Relaxed point defects in SrCa3N2F2 (P2/c)

Each is one defect in a periodic cell, named by the atoms that it adds and removes. Nearby atoms may have rearranged, and its site needn't be the most stable one. Unless it was free, the lattice is the bulk crystal's, which may come from another functional.

One interstitial N atom (Ca18F12N13Sr6, charge -2, atomic moments summing to 0.7 μB), loosely relaxed in r2SCAN:
49
Lattice="-1.7311 -7.3791 5.8277 6.0901 -7.3791 -0.0439 4.359 7.3791 5.7838" pbc="T T T"
Ca 5.601 -8.082 1.466
Ca 5.628 -4.848 1.474
Sr 2.394 -2.694 1.674
F -0.206 -2.94 2.077
N 6.676 -6.442 2.906
F 6.572 -2.912 2.9
N 3.64 -8.495 3.01
F 3.827 -4.459 3.04
N 3.697 -1.001 2.996
F 1.341 -2.733 3.961
Ca 5.029 -10.05 4.332
Sr 7.782 -4.758 4.322
Ca 4.757 -6.818 4.423
Sr 1.733 -4.977 4.445
Ca 4.707 -2.596 4.395
Ca 7.817 -0.734 4.365
Ca 1.731 -0.598 4.421
Ca 4.784 0.618 4.381
Ca 1.75 -8.222 4.476
F 8.776 -2.767 5.501
F 5.691 2.829 5.747
N -0.26 -8.443 5.834
N 5.834 -8.397 5.84
F 5.725 -4.551 5.778
N 5.857 -1.12 5.806
N -0.378 -4.629 5.853
N 8.859 0.943 5.86
N 2.791 0.963 5.862
F 2.721 -10.256 5.958
N 2.868 -6.516 5.953
F 3.137 -3.001 6.147
Sr 0.851 -2.797 7.208
Ca 3.881 -8.182 7.319
Ca 6.947 -6.839 7.315
Ca 0.798 -6.733 7.262
Ca 3.91 -4.956 7.316
Sr 7.024 -2.783 7.266
Ca 3.902 -0.86 7.303
Ca 6.933 0.453 7.294
Ca 3.907 2.32 7.293
N 5.015 -6.415 8.746
F 8.053 -4.764 8.651
N 5.006 0.834 8.658
F 4.913 -2.922 8.756
N 1.936 -1.116 8.776
F 2.111 -4.545 8.861
Sr 6.094 -4.768 10.228
Ca 3.004 -2.598 10.224
Ca 3.087 0.684 10.239

One interstitial Sr atom (Ca18F12N12Sr7, charge +2), relaxed in r2SCAN:
49
Lattice="-1.7311 -7.3791 5.8277 6.0901 -7.3791 -0.0439 4.359 7.3791 5.7838" pbc="T T T"
Ca 5.448 -8.007 1.13
Ca 5.597 -4.784 1.378
Sr 2.641 -2.741 1.42
N 6.686 -6.197 2.719
F 6.545 -2.744 2.767
N 3.812 -8.412 2.922
F 0.515 -3.067 2.86
F 3.846 -4.498 2.994
N 3.452 -1.075 3.11
Ca 0.941 -0.893 3.41
Sr 7.832 -4.737 4.324
Ca 4.858 -2.626 4.345
Ca 7.813 -0.642 4.306
Ca 4.744 -9.989 4.377
Ca 4.773 -6.619 4.352
Ca 4.832 0.794 4.401
Ca 1.83 -8.025 4.477
Sr 1.792 -4.714 4.46
Sr 2.603 -0.909 5.473
N 6.101 -8.445 5.604
F 8.882 -2.546 5.604
F -0.392 -4.492 5.735
F 5.737 -4.499 5.722
N 8.84 1.077 5.748
F 5.752 2.886 5.747
N 5.753 -1.016 5.801
F 2.983 -10.153 5.895
N -0.246 -8.412 5.88
N 2.871 -6.449 5.925
F 3.065 -3.2 6.036
N 2.855 1.319 5.98
Sr 7.01 -2.708 7.221
Ca 3.956 -8.094 7.291
Ca 0.881 -6.757 7.301
Ca 6.989 -6.698 7.295
Ca 3.943 -4.901 7.294
Ca 6.977 0.653 7.271
Sr 0.832 -2.753 7.375
Ca 4.021 2.537 7.4
Ca 4.225 -0.742 7.698
N 5.021 -6.409 8.686
F 4.945 -2.804 8.732
N 2.018 -1.016 8.676
F 2.147 -4.49 8.834
F 8.227 -4.492 8.838
N 5.128 1.01 8.804
Sr 6.071 -4.693 10.12
Ca 3.028 -2.547 10.197
Ca 3.07 0.781 10.204

One interstitial Sr atom (Ca18F12N12Sr7, charge +3, atomic moments summing to 0.7 μB), loosely relaxed in r2SCAN:
49
Lattice="-1.7311 -7.3791 5.8277 6.0901 -7.3791 -0.0439 4.359 7.3791 5.7838" pbc="T T T"
Ca 5.449 -8.016 1.115
Ca 5.592 -4.782 1.366
Sr 2.633 -2.727 1.423
N 6.696 -6.171 2.732
F 6.566 -2.754 2.79
N 3.821 -8.409 2.913
F 0.533 -3.057 2.884
F 3.844 -4.499 2.989
N 3.437 -1.058 3.136
Ca 0.913 -0.872 3.42
Ca 4.745 -6.61 4.347
Sr 7.809 -4.754 4.298
Ca 4.857 -2.633 4.346
Ca 7.81 -0.642 4.308
Ca 4.74 -9.985 4.38
Ca 4.859 0.798 4.368
Ca 1.839 -8.036 4.482
Sr 1.795 -4.723 4.467
Sr 2.619 -0.928 5.487
N 6.111 -8.431 5.612
F 8.873 -2.57 5.566
F -0.385 -4.491 5.739
F 5.753 -4.514 5.74
N 8.845 1.066 5.742
F 5.73 2.886 5.741
N 5.727 -1.004 5.807
F 2.986 -10.159 5.91
N -0.249 -8.412 5.856
N 2.866 -6.457 5.931
F 3.063 -3.206 6.03
N 2.831 1.349 5.988
Sr 7.023 -2.703 7.227
Ca 3.941 -8.113 7.284
Ca 0.867 -6.756 7.284
Ca 6.915 -6.696 7.286
Ca 3.936 -4.909 7.299
Ca 6.99 0.669 7.273
Sr 0.826 -2.755 7.357
Ca 4.049 2.573 7.438
Ca 4.292 -0.803 7.742
N 2.053 -0.982 8.618
N 5.011 -6.427 8.688
F 8.222 -4.481 8.816
F 4.969 -2.832 8.752
N 5.117 1.019 8.782
F 2.144 -4.494 8.861
Sr 6.077 -4.697 10.127
Ca 3.043 -2.545 10.194
Ca 3.068 0.795 10.199

One interstitial Ca atom (Ca19F12N12Sr6, charge +2), relaxed in r2SCAN:
49
Lattice="-1.7311 -7.3791 5.8277 6.0901 -7.3791 -0.0439 4.359 7.3791 5.7838" pbc="T T T"
Ca 5.466 -8.023 1.152
Ca 5.611 -4.791 1.389
Sr 2.65 -2.751 1.439
N 6.697 -6.202 2.735
F 0.504 -3.07 2.844
F 6.549 -2.748 2.774
N 3.822 -8.408 2.951
F 3.857 -4.518 3.012
N 3.413 -1.102 3.199
Ca 0.963 -0.904 3.444
Ca 4.78 -6.616 4.349
Ca 7.823 -0.661 4.318
Ca 4.757 -9.998 4.39
Sr 7.869 -4.813 4.373
Ca 4.869 -2.641 4.37
Ca 4.826 0.734 4.42
Ca 1.827 -8.015 4.475
Sr 1.792 -4.705 4.469
Ca 2.597 -0.953 5.44
N 6.186 -8.474 5.612
F -0.387 -4.494 5.744
F 5.766 -4.516 5.747
F 8.932 -2.65 5.675
N 5.783 -1.038 5.81
N 8.85 1.06 5.764
F 5.759 2.873 5.764
F 3.009 -10.153 5.929
N -0.22 -8.416 5.9
N 2.881 -6.441 5.941
F 3.069 -3.114 6.05
N 2.904 1.155 6.004
Sr 7.008 -2.699 7.249
Ca 3.981 -8.1 7.294
Ca 0.888 -6.768 7.322
Ca 7.01 -6.764 7.289
Ca 3.956 -4.895 7.312
Ca 6.981 0.648 7.28
Sr 0.856 -2.776 7.397
Ca 4.007 2.521 7.384
Ca 4.183 -0.716 7.648
N 5.026 -6.434 8.683
F 4.938 -2.822 8.726
N 2.017 -1.041 8.722
F 8.231 -4.488 8.834
N 5.124 1.015 8.805
F 2.158 -4.516 8.865
Sr 6.075 -4.72 10.124
Ca 3.055 -2.557 10.213
Ca 3.075 0.766 10.217

One interstitial Ca atom (Ca19F12N12Sr6, charge +3, atomic moments summing to 0.7 μB), relaxed in r2SCAN:
49
Lattice="-1.7311 -7.3791 5.8277 6.0901 -7.3791 -0.0439 4.359 7.3791 5.7838" pbc="T T T"
Ca 5.456 -8.034 1.139
Ca 5.61 -4.782 1.387
Sr 2.651 -2.739 1.439
N 6.702 -6.192 2.746
F 6.555 -2.754 2.784
N 3.829 -8.405 2.946
F 0.511 -3.072 2.854
F 3.855 -4.51 3.01
N 3.4 -1.083 3.223
Ca 0.947 -0.906 3.431
Ca 4.765 -6.604 4.345
Ca 7.819 -0.658 4.322
Ca 4.755 -9.998 4.388
Sr 7.863 -4.816 4.367
Ca 4.87 -2.653 4.37
Ca 4.846 0.748 4.402
Ca 1.829 -8.025 4.476
Sr 1.789 -4.711 4.469
Ca 2.596 -0.996 5.467
N 6.201 -8.464 5.613
F 8.921 -2.652 5.649
F -0.385 -4.494 5.748
F 5.78 -4.524 5.755
N 5.765 -1.032 5.811
N 8.857 1.06 5.762
F 5.754 2.884 5.765
F 3.012 -10.152 5.935
N -0.228 -8.412 5.898
N 2.881 -6.45 5.941
N 2.91 1.144 6.008
F 3.069 -3.135 6.05
Ca 3.97 -8.112 7.287
Ca 0.882 -6.757 7.303
Ca 6.976 -6.751 7.294
Ca 3.953 -4.9 7.314
Sr 7.012 -2.697 7.253
Ca 6.992 0.671 7.282
Sr 0.848 -2.787 7.391
Ca 4.017 2.545 7.395
Ca 4.215 -0.755 7.677
N 5.02 -6.45 8.685
F 4.952 -2.819 8.74
N 2.03 -1.025 8.691
F 8.227 -4.483 8.814
N 5.116 1.016 8.788
F 2.152 -4.521 8.874
Sr 6.078 -4.719 10.123
Ca 3.064 -2.556 10.213
Ca 3.079 0.781 10.217

F in place of one N atom (Ca18F13N11Sr6, charge +2), relaxed in r2SCAN:
48
Lattice="-1.7311 -7.3791 5.8277 6.0901 -7.3791 -0.0439 4.359 7.3791 5.7838" pbc="T T T"
Ca 5.647 -8.081 1.383
Ca 5.652 -4.848 1.406
Sr 2.627 -2.672 1.413
F 6.562 -2.851 2.735
N 6.755 -6.375 2.817
F 0.528 -2.94 2.851
N 3.704 -0.993 2.869
N 3.667 -8.378 2.963
F 3.845 -4.532 3.029
Ca 1.648 -8.085 4.206
Ca 4.768 -9.91 4.333
Ca 4.872 -6.693 4.254
Sr 7.831 -4.692 4.3
Sr 1.674 -4.648 4.253
Ca 4.774 -2.543 4.328
Ca 7.843 -0.603 4.303
Ca 4.783 0.698 4.329
Ca 1.756 -0.6 4.35
N 5.846 -8.369 5.725
F 5.654 -4.532 5.67
N 5.886 -1.044 5.726
F 5.727 2.91 5.677
N -0.14 -8.365 5.768
F 2.825 -6.272 5.849
F -0.252 -4.559 5.809
N 2.819 1.036 5.826
N 8.917 1.014 5.792
F 3.003 -10.309 5.886
F 2.96 -3.041 5.851
F 9.106 -2.883 5.853
Ca 6.968 -6.758 7.211
Sr 7.001 -2.678 7.202
Ca 3.919 -0.669 7.223
Ca 6.969 0.608 7.199
Ca 3.921 2.545 7.221
Ca 4.012 -8.19 7.347
Ca 0.809 -6.762 7.31
Ca 3.998 -4.742 7.337
Sr 0.882 -2.655 7.255
N 4.986 -6.337 8.59
F 2.068 -4.556 8.644
F 4.885 -2.901 8.629
N 5.053 1.028 8.673
F 8.229 -4.475 8.758
N 1.965 -1.029 8.752
Ca 3.04 0.71 10.147
Sr 6.125 -4.713 10.15
Ca 3.053 -2.524 10.177

F in place of one Sr atom (Ca18F13N12Sr5, charge -1), loosely relaxed in r2SCAN:
48
Lattice="-1.7311 -7.3791 5.8277 6.0901 -7.3791 -0.0439 4.359 7.3791 5.7838" pbc="T T T"
Ca 5.642 -8.062 1.4
Ca 5.715 -4.795 1.382
Sr 2.615 -2.722 1.443
N 6.766 -6.36 2.737
N 3.64 -8.418 2.85
F 6.486 -2.966 2.823
F 0.502 -2.883 2.814
N 3.66 -1.06 2.907
F 3.814 -4.495 2.957
Sr 7.854 -4.705 4.174
Ca 4.791 -9.881 4.327
Ca 1.749 -7.953 4.314
Ca 4.732 -6.619 4.265
Ca 4.785 -2.561 4.314
Ca 1.675 -0.638 4.323
Ca 7.806 -0.646 4.298
Ca 4.758 0.66 4.28
Sr 1.697 -4.61 4.478
N 5.739 -8.237 5.532
F -0.53 -4.588 5.532
F 5.735 -4.485 5.631
N -0.203 -8.461 5.745
N 5.891 -1.024 5.72
F 5.753 2.869 5.708
N 2.77 -6.355 5.838
F 9.049 -2.939 5.755
N 2.795 0.952 5.838
N 8.901 1.013 5.772
F 2.974 -10.285 5.868
F 3.148 -2.972 5.881
Ca 6.915 -6.998 7.126
Ca 3.97 -8.155 7.187
Ca 3.89 -4.867 7.227
Sr 6.956 -2.709 7.188
Ca 3.919 -0.756 7.178
Ca 6.944 0.612 7.205
Ca 3.884 2.483 7.237
Ca 0.886 -6.84 7.26
F 1.321 -1.796 7.95
N 5.071 -6.44 8.617
F 4.844 -2.949 8.588
N 5.015 1.043 8.643
F 8.213 -4.452 8.722
F 2.301 -4.627 8.991
N 2.146 -0.925 8.977
Sr 6.13 -4.757 10.082
Ca 3.118 -2.654 10.205
Ca 3.107 0.764 10.208

F in place of one Sr atom (Ca18F13N12Sr5, charge -3), loosely relaxed in r2SCAN:
48
Lattice="-1.7311 -7.3791 5.8277 6.0901 -7.3791 -0.0439 4.359 7.3791 5.7838" pbc="T T T"
Ca 5.948 -4.739 1.319
Ca 5.643 -7.984 1.425
Sr 2.631 -2.685 1.494
N 3.626 -8.35 2.843
N 6.714 -6.387 2.817
F 6.424 -2.92 2.821
F 0.497 -2.847 2.828
N 3.682 -1.003 2.956
F 3.762 -4.402 3.088
Sr 7.979 -4.605 3.988
Ca 4.771 -9.764 4.295
Ca 1.773 -7.877 4.341
Ca 4.767 -6.522 4.31
Ca 4.784 -2.526 4.346
Ca 7.894 -0.583 4.289
Ca 4.809 0.686 4.344
Ca 1.69 -0.55 4.364
Sr 1.583 -4.536 4.738
F 5.255 -11.849 5.092
N 5.772 -8.219 5.582
F 5.761 -4.401 5.597
N 5.918 -0.97 5.721
N -0.157 -8.401 5.81
F 9.055 -2.882 5.757
N 2.839 1.03 5.818
N 8.925 1.086 5.826
F 2.972 -10.206 5.884
N 2.844 -6.359 5.869
F 3.183 -2.935 5.924
F 5.881 2.824 5.87
Ca 4.008 -8.098 7.215
Ca 6.981 -6.976 7.198
F 0.66 -4.494 7.244
Sr 6.96 -2.648 7.155
Ca 3.885 -0.711 7.235
Ca 6.944 0.71 7.223
Ca 0.91 -6.794 7.298
Ca 3.873 -4.821 7.296
Ca 3.909 2.533 7.253
N 5.082 -6.373 8.641
F 8.113 -4.413 8.571
F 4.899 -2.884 8.591
N 5.035 1.094 8.685
N 2.076 -0.886 8.869
F 2.556 -4.562 9.228
Sr 6.158 -4.697 10.116
Ca 3.071 -2.462 10.123
Ca 3.083 0.729 10.157

F in place of one Sr atom (Ca18F13N12Sr5, charge -2, atomic moments summing to 0.7 μB), loosely relaxed in r2SCAN:
48
Lattice="-1.7311 -7.3791 5.8277 6.0901 -7.3791 -0.0439 4.359 7.3791 5.7838" pbc="T T T"
Ca 5.954 -4.757 1.315
Ca 5.636 -8.018 1.415
Sr 2.647 -2.689 1.489
F 6.42 -2.921 2.797
N 3.632 -8.351 2.868
N 6.695 -6.469 2.909
F 0.517 -2.834 2.854
N 3.717 -0.992 2.95
F 3.743 -4.426 3.124
Sr 7.971 -4.627 4.031
Ca 4.761 -9.768 4.255
Ca 1.75 -7.901 4.336
Ca 4.694 -6.473 4.297
Ca 4.799 -2.534 4.344
Ca 7.894 -0.583 4.281
Ca 4.839 0.716 4.347
Ca 1.798 -0.583 4.393
Sr 1.571 -4.565 4.701
F 5.238 -11.828 5.065
N 5.826 -8.18 5.566
F 5.75 -4.425 5.618
F 9.047 -2.874 5.747
N 5.917 -0.972 5.714
N -0.169 -8.409 5.811
N 2.866 1.039 5.819
N 8.941 1.086 5.843
F 3.033 -10.192 5.911
N 2.844 -6.373 5.878
F 3.137 -2.903 5.879
F 5.894 2.822 5.864
Ca 7.027 -6.834 7.218
Sr 6.955 -2.639 7.155
Ca 3.903 -0.715 7.232
Ca 6.942 0.699 7.213
Ca 3.984 -8.085 7.255
Ca 0.918 -6.818 7.298
Ca 3.876 -4.8 7.295
F 0.517 -4.563 7.272
Ca 3.935 2.545 7.253
F 8.094 -4.458 8.529
N 5.088 -6.359 8.625
F 4.897 -2.875 8.593
N 5.043 1.09 8.69
N 2.059 -0.86 8.838
F 2.524 -4.555 9.196
Sr 6.167 -4.691 10.12
Ca 3.057 -2.462 10.103
Ca 3.078 0.735 10.15

F in place of one Ca atom (Ca17F13N12Sr6, charge -1), loosely relaxed in r2SCAN:
48
Lattice="-1.7311 -7.3791 5.8277 6.0901 -7.3791 -0.0439 4.359 7.3791 5.7838" pbc="T T T"
Ca 5.85 -4.942 1.339
Ca 5.666 -8.138 1.368
Sr 2.633 -2.506 1.469
F 0.53 -2.871 2.829
N 3.639 -8.422 2.887
F 6.65 -2.834 2.871
N 6.5 -6.597 2.977
F 3.832 -4.545 2.976
N 3.807 -1.16 3.107
Sr 7.958 -4.834 4.081
Ca 4.783 -9.82 4.305
Ca 4.746 -6.643 4.337
Ca 1.782 -0.659 4.323
Ca 7.846 -0.646 4.282
Ca 4.797 0.636 4.32
Ca 1.718 -8.018 4.381
Ca 4.843 -2.676 4.383
Sr 1.622 -4.777 4.467
F 5.346 -11.866 5.123
N -0.266 -8.521 5.659
N 5.9 -8.378 5.72
N 2.995 -6.471 5.736
F 5.79 -4.57 5.702
N 5.916 -1.058 5.742
F 9.053 -2.986 5.771
N 2.852 0.978 5.803
N 8.95 0.968 5.791
F 2.967 -10.217 5.881
F 3.006 -3.035 5.921
F 5.905 2.808 5.896
Ca 6.99 -6.7 7.206
Sr 6.971 -2.718 7.18
Sr 0.917 -2.601 7.243
Ca 3.968 -0.697 7.232
Ca 6.986 0.638 7.225
Ca 3.944 2.5 7.213
Ca 3.904 -8.116 7.288
Ca 3.888 -4.92 7.308
F 0.317 -4.855 7.495
F 8.058 -4.642 8.506
F 4.888 -2.966 8.566
N 5.046 -6.406 8.653
N 1.985 -1.019 8.733
N 5.033 0.991 8.653
F 2.46 -4.553 9.106
Ca 3.053 -2.574 10.103
Sr 6.134 -4.742 10.158
Ca 3.068 0.658 10.155

F in place of one Ca atom (Ca17F13N12Sr6, charge -3), loosely relaxed in r2SCAN:
48
Lattice="-1.7311 -7.3791 5.8277 6.0901 -7.3791 -0.0439 4.359 7.3791 5.7838" pbc="T T T"
Ca 5.678 -7.875 1.387
Sr 2.924 -2.773 1.383
N 3.728 -8.371 2.828
F 0.612 -2.977 2.857
N 3.69 -1.017 2.942
N 6.87 -6.609 2.991
F 3.75 -4.481 3.156
F 7.218 -2.778 3.633
Ca 4.958 -2.635 4.09
Ca 4.816 -6.658 4.233
Ca 4.748 -9.925 4.297
Ca 1.763 -8.016 4.321
Sr 7.871 -4.937 4.334
Ca 7.827 -0.676 4.251
Ca 4.77 0.588 4.341
Sr 1.717 -4.742 4.352
Ca 1.76 -0.831 4.381
F 2.596 -10.027 5.183
F -0.35 -4.411 5.508
N 8.815 0.854 5.624
N 5.837 -8.431 5.734
F 5.724 -4.525 5.677
N 5.834 -1.058 5.732
F 5.8 2.849 5.741
N -0.194 -8.425 5.758
N 2.783 -6.376 5.848
F 9.14 -3.062 5.873
F 2.833 -2.965 5.886
N 2.87 0.918 5.92
Sr 7 -2.674 7.146
Ca 3.901 -8.022 7.177
Ca 6.976 -6.897 7.207
Ca 3.889 -4.835 7.213
Ca 3.915 -0.795 7.241
Ca 6.98 0.581 7.167
Ca 0.831 -6.861 7.305
Sr 0.511 -2.824 7.323
Ca 3.961 2.478 7.253
F 3.857 -10.294 7.537
F 4.841 -2.944 8.538
N 4.997 -6.376 8.584
N 5.027 0.965 8.633
F 8.22 -4.473 8.699
N 1.969 -1.095 8.712
F 2.107 -4.531 8.792
Sr 6.136 -4.801 10.121
Ca 3.037 -2.558 10.168
Ca 3.036 0.672 10.181

F in place of one Ca atom (Ca17F13N12Sr6, charge -2, atomic moments summing to 0.7 μB), loosely relaxed in r2SCAN:
48
Lattice="-1.7311 -7.3791 5.8277 6.0901 -7.3791 -0.0439 4.359 7.3791 5.7838" pbc="T T T"
Ca 5.697 -8.077 1.41
Sr 2.914 -2.772 1.394
F 5.596 -2.887 1.765
N 3.706 -8.4 2.825
F 0.591 -2.936 2.836
N 6.832 -6.627 2.929
N 3.674 -1.002 2.941
F 3.74 -4.516 3.148
F 7.248 -2.743 3.666
Ca 4.965 -2.631 4.08
Ca 4.783 -6.67 4.228
Ca 4.745 -9.932 4.304
Ca 1.76 -8.039 4.326
Sr 7.856 -4.928 4.315
Ca 7.831 -0.659 4.272
Ca 4.777 0.605 4.333
Sr 1.711 -4.722 4.356
Ca 1.763 -0.815 4.394
F 2.613 -10.036 5.217
F -0.345 -4.442 5.528
N 5.843 -8.422 5.731
F 5.714 -4.517 5.655
N 5.852 -1.032 5.735
N 8.866 0.84 5.673
F 5.814 2.831 5.739
N -0.19 -8.454 5.754
N 2.795 -6.374 5.835
F 9.151 -3.029 5.884
F 2.819 -2.916 5.872
N 2.858 0.936 5.892
Sr 6.988 -2.696 7.134
Ca 3.899 -8.014 7.174
Ca 6.984 -6.869 7.203
Ca 3.886 -4.831 7.204
Ca 3.901 -0.783 7.23
Ca 6.963 0.576 7.208
Ca 3.957 2.484 7.245
Ca 0.834 -6.859 7.269
Sr 0.513 -2.814 7.328
F 4.847 -2.954 8.544
N 5.015 -6.363 8.601
N 5.029 0.969 8.631
F 8.213 -4.49 8.708
N 1.959 -1.06 8.733
F 2.092 -4.522 8.774
Sr 6.121 -4.772 10.098
Ca 3.037 -2.569 10.148
Ca 3.096 0.659 10.168

N in place of one F atom (Ca18F11N13Sr6, charge -2), relaxed in r2SCAN:
48
Lattice="-1.7311 -7.3791 5.8277 6.0901 -7.3791 -0.0439 4.359 7.3791 5.7838" pbc="T T T"
Ca 5.667 -8.064 1.414
Ca 5.668 -4.837 1.413
Sr 2.632 -2.666 1.457
N 6.75 -6.372 2.786
F 6.555 -3.011 2.784
F 0.485 -2.897 2.789
N 3.699 -8.421 2.914
F 3.825 -4.53 2.86
N 3.724 -0.98 2.866
Ca 4.799 -9.908 4.341
Ca 1.733 -7.972 4.322
Ca 4.81 -6.71 4.328
Sr 7.838 -4.757 4.282
Ca 7.839 -0.557 4.298
Ca 4.795 0.703 4.31
Sr 1.799 -4.642 4.406
Ca 4.724 -2.545 4.385
Ca 1.851 -0.789 4.469
N 5.836 -8.363 5.73
F 5.836 -4.557 5.73
F -0.409 -4.46 5.703
N 5.96 -0.993 5.726
F 5.744 2.908 5.713
N -0.202 -8.421 5.782
N 2.821 -6.404 5.819
F 9.08 -2.924 5.835
N 2.914 -2.824 5.827
N 2.827 1.023 5.837
N 8.918 1.043 5.793
F 2.975 -10.302 5.859
Ca 3.852 -4.704 7.118
Ca 3.934 -8.008 7.239
Ca 6.95 -6.76 7.206
Sr 0.913 -2.671 7.244
Sr 6.969 -2.667 7.198
Ca 3.873 -0.84 7.159
Ca 6.957 0.609 7.23
Ca 0.881 -6.804 7.276
Ca 3.936 2.487 7.252
N 5.032 -6.303 8.648
N 5.02 1.008 8.639
F 8.213 -4.475 8.738
F 4.946 -2.832 8.718
N 1.941 -0.991 8.812
F 2.135 -4.484 8.858
Sr 6.101 -4.69 10.126
Ca 3.071 0.69 10.137
Ca 3.047 -2.528 10.153

N in place of one F atom (Ca18F11N13Sr6, charge -1, atomic moments summing to 0.7 μB), loosely relaxed in r2SCAN:
48
Lattice="-1.7311 -7.3791 5.8277 6.0901 -7.3791 -0.0439 4.359 7.3791 5.7838" pbc="T T T"
Ca 5.669 -8.075 1.417
Ca 5.665 -4.844 1.413
Sr 2.624 -2.673 1.44
N 6.753 -6.374 2.796
F 6.571 -3 2.796
F 0.491 -2.89 2.796
N 3.694 -8.414 2.916
F 3.82 -4.528 2.866
N 3.719 -0.993 2.873
Ca 4.792 -9.917 4.334
Ca 1.751 -7.968 4.341
Ca 4.807 -6.703 4.326
Sr 7.841 -4.758 4.295
Ca 4.766 -2.544 4.325
Ca 7.841 -0.567 4.298
Ca 4.793 0.705 4.31
Sr 1.786 -4.648 4.393
Ca 1.822 -0.746 4.433
N 5.842 -8.374 5.727
F -0.398 -4.467 5.702
N 5.919 -1.01 5.731
F 5.742 2.908 5.71
N -0.2 -8.413 5.769
N 2.825 -6.375 5.829
F 5.839 -4.57 5.754
N 2.914 -2.862 5.8
F 9.073 -2.926 5.828
N 8.917 1.03 5.788
F 2.972 -10.296 5.854
N 2.84 1.01 5.855
Ca 3.927 -8.024 7.231
Ca 6.946 -6.761 7.208
Ca 3.887 -4.755 7.17
Sr 6.968 -2.671 7.21
Ca 3.887 -0.777 7.184
Ca 6.977 0.615 7.23
Ca 3.93 2.531 7.24
Ca 0.879 -6.798 7.274
Sr 0.863 -2.667 7.266
N 5.026 -6.325 8.652
F 8.209 -4.475 8.731
F 4.924 -2.838 8.686
N 5.043 1.06 8.658
N 1.959 -1.004 8.78
F 2.137 -4.491 8.855
Sr 6.101 -4.694 10.125
Ca 3.055 -2.537 10.151
Ca 3.06 0.699 10.163

N in place of one Sr atom (Ca18F12N13Sr5, charge +1), loosely relaxed in r2SCAN:
48
Lattice="-1.7311 -7.3791 5.8277 6.0901 -7.3791 -0.0439 4.359 7.3791 5.7838" pbc="T T T"
Ca 5.659 -8.09 1.397
Ca 5.719 -4.822 1.404
Sr 2.603 -2.681 1.434
F 6.377 -2.994 2.822
N 6.737 -6.418 2.852
F 3.766 -4.629 2.919
F 0.551 -2.884 2.922
N 3.675 -1.009 2.924
N 3.773 -8.428 3.013
Sr 7.879 -4.625 4.135
Ca 4.686 -6.526 4.195
Ca 1.752 -8.001 4.336
Ca 4.801 -2.509 4.343
Ca 7.793 -0.629 4.276
Ca 4.787 0.757 4.316
Ca 4.834 -9.975 4.389
Ca 1.798 -0.619 4.375
Sr 1.717 -4.639 4.522
F -0.505 -4.648 5.569
N -0.259 -8.444 5.685
F 9.019 -2.809 5.704
N 5.907 -0.981 5.742
N 8.922 0.981 5.74
F 5.726 2.952 5.682
N 2.876 -6.43 5.846
F 5.848 -4.551 5.771
F 3.184 -2.996 5.821
N 2.816 1.042 5.831
F 3.03 -10.28 5.905
N 6.301 -8.726 6.219
Ca 6.933 -6.573 7.139
Ca 3.907 -0.728 7.14
Sr 6.984 -2.653 7.219
Ca 6.966 0.632 7.234
Ca 3.939 2.521 7.245
Ca 3.95 -8.136 7.328
Ca 0.888 -6.811 7.268
Ca 3.878 -4.823 7.252
N 0.879 -1.956 7.275
N 1.561 -1.302 8.227
N 5.063 -6.372 8.631
F 4.838 -2.855 8.589
N 4.977 0.985 8.653
F 8.236 -4.423 8.76
F 2.307 -4.618 8.983
Sr 6.106 -4.712 10.133
Ca 3.028 -2.616 10.095
Ca 3.123 0.804 10.234

N in place of one Sr atom (Ca18F12N13Sr5, charge +3), loosely relaxed in r2SCAN:
48
Lattice="-1.7311 -7.3791 5.8277 6.0901 -7.3791 -0.0439 4.359 7.3791 5.7838" pbc="T T T"
Ca 5.651 -8.099 1.413
Ca 5.709 -4.786 1.409
Sr 2.626 -2.703 1.457
F 6.494 -2.901 2.823
N 6.732 -6.413 2.856
F 3.801 -4.586 2.933
N 3.691 -0.992 2.924
N 3.757 -8.452 3.011
F 0.567 -2.843 2.975
Ca 4.652 -6.52 4.133
Sr 7.881 -4.641 4.156
Ca 4.739 -10.084 4.259
Ca 4.797 -2.528 4.327
Ca 7.75 -0.657 4.347
Ca 1.839 -0.629 4.303
Ca 4.781 0.756 4.314
Ca 1.745 -8.023 4.354
Sr 1.737 -4.643 4.48
F -0.453 -4.605 5.625
F 8.96 -2.727 5.59
N -0.259 -8.467 5.718
N 5.886 -0.949 5.726
N 8.943 0.979 5.738
F 5.72 2.895 5.713
N 2.905 -6.425 5.844
F 5.877 -4.569 5.83
F 3.111 -2.913 5.84
F 3.052 -10.252 5.893
N 2.771 0.961 5.888
N 6.299 -8.917 6.222
Ca 6.925 -6.265 7.136
Ca 3.996 -0.762 7.123
N 6.967 -9.008 7.202
Sr 6.965 -2.623 7.189
Ca 6.969 0.642 7.229
Ca 3.873 -8.126 7.35
Ca 0.894 -6.794 7.258
Ca 3.861 -4.803 7.254
Ca 3.948 2.482 7.255
N 1.547 -1.6 8.222
N 5.119 -6.427 8.599
F 8.128 -4.517 8.634
F 4.805 -2.839 8.572
N 4.977 0.978 8.658
F 2.293 -4.62 8.979
Sr 6.09 -4.728 10.162
Ca 3.115 -2.706 10.207
Ca 3.196 0.819 10.324
